Relaxed surfaces of Zr3OsReSi2 (I41md)

Miller indices refer to the conventional cell with roughly a = 3.5 Å, c = 37.6 Å. A slab's termination, or an adsorbate's site, needn't be the most stable one. Unless it was free, the lattice is the bulk crystal's, which may come from another functional.

A (110) slab (10 Os, 10 Re, 20 Si and 30 Zr atoms), relaxed in r2SCAN:
70
Lattice="5.0604 0 0 -2.5302 18.7001 0 0 0 26.3858" pbc="T T F"
Si 2.399 3.954 7.208
Si 0.144 14.748 7.268
Zr -0.078 3.056 7.564
Zr 2.598 15.697 7.602
Zr 0.008 0.037 7.818
Os 2.571 1.467 7.897
Re -0.018 17.232 7.85
Si 3.828 5.538 8.222
Si -1.309 13.165 8.231
Zr 1.235 12.487 8.732
Zr 1.288 6.245 8.801
Re 3.76 7.878 9.101
Zr 1.277 9.382 9.09
Os -1.224 10.834 9.109
Zr 2.458 3.171 9.951
Si -0.114 4.066 9.952
Si 2.64 14.614 9.962
Zr 0.065 15.551 9.988
Os -0.022 1.545 10.117
Re 2.555 17.152 10.103
Zr 2.529 0.024 10.182
Zr 3.774 6.227 11.221
Zr -1.247 12.459 11.189
Si 1.247 5.374 11.284
Si 1.277 13.269 11.259
Re 1.264 7.835 11.396
Os 1.269 10.832 11.394
Zr -1.266 9.359 11.454
Zr -0.017 3.139 12.528
Zr 2.542 15.548 12.532
Re 0.003 17.155 12.547
Zr 2.528 18.695 12.55
Os 2.52 1.505 12.555
Si 2.509 3.928 12.573
Si 0.019 14.713 12.57
Si 3.815 5.363 13.815
Re 3.798 7.805 13.838
Zr 1.263 9.345 13.836
Os -1.276 10.855 13.831
Si -1.286 13.278 13.813
Zr 1.277 6.198 13.853
Zr 1.248 12.49 13.858
Zr 2.529 0.009 14.931
Os 0.004 1.482 14.992
Re 2.529 17.185 14.99
Si 0.012 3.919 15.127
Si 2.512 14.724 15.102
Zr 2.549 3.109 15.197
Zr -0.021 15.577 15.164
Zr -1.266 9.374 16.204
Re 1.29 7.801 16.283
Os 1.243 10.895 16.269
Si 1.374 5.264 16.424
Zr 3.861 6.201 16.398
Zr -1.337 12.521 16.435
Si 1.151 13.416 16.434
Zr 0.012 0.032 17.296
Os 2.571 1.484 17.277
Re -0.035 17.228 17.284
Zr 2.554 15.595 17.585
Zr -0.03 3.137 17.654
Si 2.487 3.815 18.155
Si 0.032 14.888 18.164
Re 3.777 7.882 18.536
Os -1.224 10.817 18.489
Zr 1.273 9.387 18.568
Zr 1.333 6.347 18.783
Zr 1.187 12.406 18.822
Si 3.939 5.398 19.118
Si -1.396 13.304 19.178

A (112) slab (10 Os, 10 Re, 20 Si and 30 Zr atoms), relaxed in r2SCAN with the first 18 atoms held:
70
Lattice="5.0604 0 0 0 18.8705 0 0 0 26.0852" pbc="T T F"
Si 2.53 3.207 11.063
Si 1.265 12.642 11.063
Si 3.795 4.499 12.515
Si 0 13.934 12.515
Zr 1.265 5.339 12.628
Zr 2.53 14.774 12.628
Re 3.795 6.951 12.846
Re 0 16.386 12.846
Zr 1.265 8.446 13.049
Zr 2.53 17.882 13.049
Os 0 0.43 13.241
Os 3.795 9.865 13.241
Zr 2.53 2.085 13.465
Zr 1.265 11.52 13.465
Si 0 2.868 13.571
Si 3.795 12.303 13.571
Si 1.265 4.16 15.022
Si 2.53 13.595 15.022
Si 3.67 5.229 7.273
Si 0.125 14.664 7.273
Zr 1.214 6.13 7.741
Zr 2.581 15.565 7.741
Si 0.059 3.54 8.043
Si 3.737 12.975 8.043
Re 3.813 7.614 8.192
Re 5.043 17.049 8.192
Zr 1.278 9.129 8.335
Zr 2.517 18.564 8.335
Zr 2.576 2.799 8.443
Zr 1.219 12.234 8.443
Os 5.046 1.116 8.565
Os 3.81 10.551 8.565
Si 1.178 4.737 9.946
Si 2.617 14.173 9.946
Zr 3.747 5.656 10.077
Zr 0.049 15.092 10.077
Re 1.256 7.229 10.4
Re 2.539 16.664 10.4
Zr 3.796 8.761 10.681
Zr 5.06 18.197 10.681
Os 2.52 0.781 10.822
Os 1.275 10.216 10.822
Zr 5.053 2.436 10.86
Zr 3.803 11.871 10.86
Zr 3.804 4.989 15.204
Zr 5.051 14.425 15.204
Re 1.27 6.618 15.26
Re 2.525 16.053 15.26
Zr 3.798 8.133 15.423
Zr 5.058 17.568 15.423
Os 2.53 0.196 15.7
Os 1.265 9.631 15.7
Zr 0.062 1.781 16.059
Zr 3.734 11.216 16.059
Si 2.632 2.671 16.16
Si 1.164 12.107 16.16
Re 3.825 6.319 17.537
Re 5.031 15.754 17.537
Zr 1.237 4.66 17.606
Zr 2.559 14.095 17.606
Zr 1.27 7.792 17.756
Zr 2.525 17.228 17.756
Os 3.796 9.259 17.866
Os 0 18.695 17.866
Si 3.759 3.885 18.072
Si 0.036 13.32 18.072
Zr 2.607 1.332 18.395
Zr 1.188 10.768 18.395
Si 0.13 2.192 18.88
Si 3.666 11.627 18.88

A (001) slab (2 Os, 2 Re, 4 Si and 6 Zr atoms), relaxed in r2SCAN with the first 6 atoms held:
14
Lattice="3.5782 0 0 0 3.5782 0 0 0 32.2251" pbc="T T F"
Os 0 1.789 12.915
Zr 1.789 0 14.585
Si 0 1.789 15.375
Si 1.789 1.789 16.85
Zr 0 0 17.697
Re 1.789 1.789 19.324
Si 0 1.789 7.419
Zr 1.789 0 8.319
Re 0 1.789 9.966
Zr 1.789 0 11.46
Zr 0 0 20.863
Os 1.789 1.789 22.29
Zr 0 0 24.037
Si 1.789 1.789 24.8

A (114) slab (10 Os, 10 Re, 20 Si and 30 Zr atoms), relaxed in r2SCAN with the first 26 atoms held:
70
Lattice="5.0604 0 0 2.5302 19.3727 0 0 0 27.4051" pbc="T T F"
Zr 2.53 13.73 11.385
Zr 6.325 10.395 11.793
Re 5.06 15.3 11.81
Si 3.795 11.158 11.999
Zr 2.53 16.757 12.204
Si 1.265 2.895 12.385
Zr 3.795 3.713 12.606
Os 5.06 18.139 12.578
Zr 5.06 0.378 13.014
Re 1.265 5.283 13.031
Si 2.53 1.141 13.221
Zr 3.795 6.74 13.425
Si 2.53 12.251 13.606
Os 1.265 8.123 13.799
Zr 5.06 13.069 13.827
Zr 3.795 9.734 14.235
Re 2.53 14.639 14.252
Si 6.325 10.497 14.442
Zr 5.06 16.096 14.646
Si 3.795 2.234 14.827
Zr 1.265 3.052 15.048
Os 2.53 17.478 15.02
Re 3.795 4.623 15.473
Zr 5.06 19.09 15.457
Si 5.06 0.48 15.663
Zr 1.265 6.079 15.868
Si 1.082 4.317 7.269
Zr 3.688 5.15 7.864
Si 2.503 2.569 7.985
Zr 5.036 1.625 8.247
Re 1.273 6.559 8.515
Si 2.631 13.664 8.53
Zr 3.794 8.049 8.839
Si 6.252 11.894 9.113
Zr 5.094 14.507 9.085
Os 1.274 9.42 9.292
Zr 3.731 11.094 9.364
Re 2.502 15.969 9.643
Si 3.7 3.47 9.878
Zr 5.033 17.435 9.902
Zr 1.188 4.341 10.111
Os 2.481 18.811 10.236
Zr 2.483 1.055 10.477
Re 3.758 5.879 10.629
Si 5.018 1.817 10.794
Zr 1.254 7.35 11.12
Si 5.111 12.851 11.104
Os 3.799 8.781 11.454
Si 5.036 11.539 16.062
Os 3.788 7.545 16.245
Zr 2.496 12.347 16.297
Re 5.034 13.953 16.613
Zr 6.239 9.072 16.772
Zr 2.511 15.442 16.907
Si 3.667 9.937 16.995
Os 5.075 16.968 17.281
Zr 3.735 2.381 17.443
Re 1.28 4.019 17.613
Si 1.191 1.549 17.688
Zr 2.599 18.372 17.861
Zr 3.783 5.451 18.1
Os 1.214 6.924 18.385
Si 5.184 19.228 18.36
Zr 5.051 11.774 18.694
Re 2.492 13.399 18.834
Si 2.528 10.926 19.041
Zr 3.68 8.339 19.053
Zr 5.007 15.045 19.13
Os 2.465 15.706 19.496
Si 6.161 9.153 19.636
